Relaxed structures from a DFT study of CH2CHCHC adsorbed on W(110)

They can include metastable forms and reference structures, such as a clean host or a free molecule. Learned potentials proposed many of the starting structures, and made any amorphous part.

A slab (C4H4W64), relaxed in rev-vdW-DF2 with the first 32 atoms held:
72
Lattice="10.9878 0 0 -3.6626 10.3594 0 0 0 22.5" pbc="T T F"
W 0 0 6
W 2.747 0 6
W 5.494 0 6
W 8.241 0 6
W -0.916 2.59 6
W 1.831 2.59 6
W 4.578 2.59 6
W 7.325 2.59 6
W -1.831 5.18 6
W 0.916 5.18 6
W 3.663 5.18 6
W 6.41 5.18 6
W -2.747 7.769 6
W 0 7.769 6
W 2.747 7.769 6
W 5.494 7.769 6
W 0.916 1.295 8.243
W 3.663 1.295 8.243
W 6.41 1.295 8.243
W 9.156 1.295 8.243
W 0 3.885 8.243
W 2.747 3.885 8.243
W 5.494 3.885 8.243
W 8.241 3.885 8.243
W -0.916 6.475 8.243
W 1.831 6.475 8.243
W 4.578 6.475 8.243
W 7.325 6.475 8.243
W -1.831 9.064 8.243
W 0.916 9.064 8.243
W 3.663 9.064 8.243
W 6.41 9.064 8.243
W 0.002 0.017 10.481
W 2.753 0 10.494
W 1.824 2.588 10.496
W 4.568 2.562 10.458
W 7.314 2.594 10.505
W 10.06 2.597 10.494
W 3.659 5.147 10.473
W 0.913 5.179 10.485
W 6.4 5.18 10.493
W 9.143 5.19 10.505
W -2.728 7.798 10.464
W 0.012 7.769 10.483
W 2.766 7.763 10.494
W 5.514 7.762 10.501
W 1.843 10.35 10.489
W 4.589 10.354 10.498
W 0.905 1.276 12.649
W 3.681 1.304 12.643
W 2.745 3.878 12.638
W 1.826 6.472 12.647
W -1.797 9.066 12.628
W 6.42 1.292 12.66
W 9.148 1.296 12.661
W -0.016 3.886 12.657
W 5.508 3.887 12.728
W 8.269 3.862 12.694
W 4.549 6.435 12.691
W -0.895 6.485 12.669
W 7.424 6.532 12.748
W 6.403 9.021 12.72
W 0.956 9.056 12.661
W 3.683 9.075 12.684
C 6.086 5.327 14.041
C 4.965 8.01 14.403
H 4.374 7.032 14.614
C 6.427 7.697 14.708
C 6.77 6.27 14.867
H 4.481 8.704 15.118
H 6.959 8.367 15.396
H 7.473 5.981 15.653

A slab (C4H4W64), relaxed in rev-vdW-DF2 with the first 32 atoms held:
72
Lattice="10.9878 0 0 -3.6626 10.3594 0 0 0 22.5" pbc="T T F"
W 0 0 6
W 2.747 0 6
W 5.494 0 6
W 8.241 0 6
W -0.916 2.59 6
W 1.831 2.59 6
W 4.578 2.59 6
W 7.325 2.59 6
W -1.831 5.18 6
W 0.916 5.18 6
W 3.663 5.18 6
W 6.41 5.18 6
W -2.747 7.769 6
W 0 7.769 6
W 2.747 7.769 6
W 5.494 7.769 6
W 0.916 1.295 8.243
W 3.663 1.295 8.243
W 6.41 1.295 8.243
W 9.156 1.295 8.243
W 0 3.885 8.243
W 2.747 3.885 8.243
W 5.494 3.885 8.243
W 8.241 3.885 8.243
W -0.916 6.475 8.243
W 1.831 6.475 8.243
W 4.578 6.475 8.243
W 7.325 6.475 8.243
W -1.831 9.064 8.243
W 0.916 9.064 8.243
W 3.663 9.064 8.243
W 6.41 9.064 8.243
W 4.558 2.555 10.443
W -0.003 0.01 10.497
W 8.237 0.003 10.493
W 1.821 2.583 10.483
W 7.319 2.594 10.498
W 10.057 2.604 10.505
W 0.92 5.178 10.501
W 3.673 5.164 10.496
W 6.403 5.188 10.488
W 9.151 5.188 10.502
W -2.727 7.791 10.462
W 0.013 7.767 10.489
W 2.773 7.751 10.508
W 5.512 7.775 10.482
W 1.836 10.346 10.486
W -0.914 10.354 10.493
W 3.673 1.298 12.638
W 5.485 3.791 12.643
W -1.827 9.064 12.645
W 6.415 9.075 12.637
W 0.921 1.309 12.657
W 6.42 1.272 12.661
W 9.146 1.325 12.664
W -0.035 3.899 12.654
W 2.783 3.882 12.679
W 8.227 3.912 12.738
W -0.898 6.475 12.669
W 1.811 6.489 12.671
W 7.381 6.517 12.652
W 0.925 9.061 12.665
W 3.67 9.075 12.661
W 4.61 6.504 12.806
C 6.221 5.183 13.947
C 3.159 5.571 14.42
H 3.131 4.468 14.724
H 2.198 6.032 14.796
C 5.669 6.054 14.94
C 4.275 6.33 15.051
H 6.324 6.709 15.531
H 3.982 7.156 15.702

A slab (C4H4W64), relaxed in rev-vdW-DF2 with the first 32 atoms held:
72
Lattice="10.9878 0 0 -3.6626 10.3594 0 0 0 22.5" pbc="T T F"
W 0 0 6
W 2.747 0 6
W 5.494 0 6
W 8.241 0 6
W -0.916 2.59 6
W 1.831 2.59 6
W 4.578 2.59 6
W 7.325 2.59 6
W -1.831 5.18 6
W 0.916 5.18 6
W 3.663 5.18 6
W 6.41 5.18 6
W -2.747 7.769 6
W 0 7.769 6
W 2.747 7.769 6
W 5.494 7.769 6
W 0.916 1.295 8.243
W 3.663 1.295 8.243
W 6.41 1.295 8.243
W 9.156 1.295 8.243
W 0 3.885 8.243
W 2.747 3.885 8.243
W 5.494 3.885 8.243
W 8.241 3.885 8.243
W -0.916 6.475 8.243
W 1.831 6.475 8.243
W 4.578 6.475 8.243
W 7.325 6.475 8.243
W -1.831 9.064 8.243
W 0.916 9.064 8.243
W 3.663 9.064 8.243
W 6.41 9.064 8.243
W 2.746 0.003 10.485
W 5.493 0.008 10.496
W 1.817 2.599 10.504
W 4.567 2.599 10.494
W 7.309 2.582 10.481
W 10.051 2.562 10.464
W -1.817 5.163 10.501
W 0.912 5.188 10.493
W 3.655 5.189 10.505
W 6.418 5.171 10.498
W -2.734 7.753 10.494
W 0.029 7.784 10.474
W 2.77 7.789 10.459
W 5.507 7.761 10.489
W -3.658 10.348 10.483
W 4.581 10.354 10.494
W 6.424 1.311 12.649
W 9.167 1.262 12.628
W 3.66 9.044 12.643
W -1.831 9.07 12.647
W 0.922 9.068 12.638
W 0.913 1.271 12.669
W 3.656 1.309 12.657
W -0.022 3.772 12.747
W 2.777 3.866 12.694
W 5.49 3.892 12.661
W 8.28 3.903 12.719
W -0.889 6.515 12.69
W 1.833 6.46 12.728
W 4.585 6.465 12.66
W 7.322 6.451 12.684
W 6.431 9.028 12.661
C 0.668 5.433 14.041
C 8.751 5.594 14.403
H -1.513 6.475 14.616
C -1.452 4.319 14.705
C 0.008 4.474 14.867
H 7.934 5.815 15.117
H 9.083 3.592 15.391
H 0.514 3.908 15.654

A slab (C4H4W64), relaxed in rev-vdW-DF2 with the first 32 atoms held:
72
Lattice="10.9878 0 0 -3.6626 10.3594 0 0 0 22.5" pbc="T T F"
W 0 0 6
W 2.747 0 6
W 5.494 0 6
W 8.241 0 6
W -0.916 2.59 6
W 1.831 2.59 6
W 4.578 2.59 6
W 7.325 2.59 6
W -1.831 5.18 6
W 0.916 5.18 6
W 3.663 5.18 6
W 6.41 5.18 6
W -2.747 7.769 6
W 0 7.769 6
W 2.747 7.769 6
W 5.494 7.769 6
W 0.916 1.295 8.243
W 3.663 1.295 8.243
W 6.41 1.295 8.243
W 9.156 1.295 8.243
W 0 3.885 8.243
W 2.747 3.885 8.243
W 5.494 3.885 8.243
W 8.241 3.885 8.243
W -0.916 6.475 8.243
W 1.831 6.475 8.243
W 4.578 6.475 8.243
W 7.325 6.475 8.243
W -1.831 9.064 8.243
W 0.916 9.064 8.243
W 3.663 9.064 8.243
W 6.41 9.064 8.243
W 0.012 0 10.495
W 2.761 0.005 10.494
W 5.498 0.025 10.47
W 8.242 -0.001 10.485
W -0.901 2.585 10.5
W 1.84 2.594 10.499
W 4.596 2.61 10.47
W 7.333 2.591 10.495
W 0.911 5.188 10.498
W 3.655 5.189 10.492
W 6.405 5.181 10.496
W 9.151 5.168 10.477
W 8.227 7.74 10.457
W -0.015 7.767 10.49
W 2.732 7.777 10.498
W 5.487 7.769 10.483
W 6.403 1.296 12.645
W 5.494 3.875 12.645
W 7.335 6.476 12.634
W 3.657 9.073 12.65
W 6.398 9.062 12.638
W 3.672 1.3 12.696
W 9.176 1.291 12.659
W 0.009 3.887 12.657
W 2.725 3.899 12.654
W 8.246 3.889 12.655
W -0.913 6.495 12.694
W 1.852 6.473 12.693
W 4.574 6.476 12.656
W -1.899 9.071 12.665
W 0.911 1.308 12.782
W 0.966 9.043 12.762
C 2.343 0.336 14.027
C 0.468 7.462 14.443
H -0.509 6.895 14.687
C -1.054 9.477 14.749
C 0.344 8.916 14.827
H 1.28 6.926 14.988
H -1.789 9.111 15.489
H 0.998 9.254 15.641
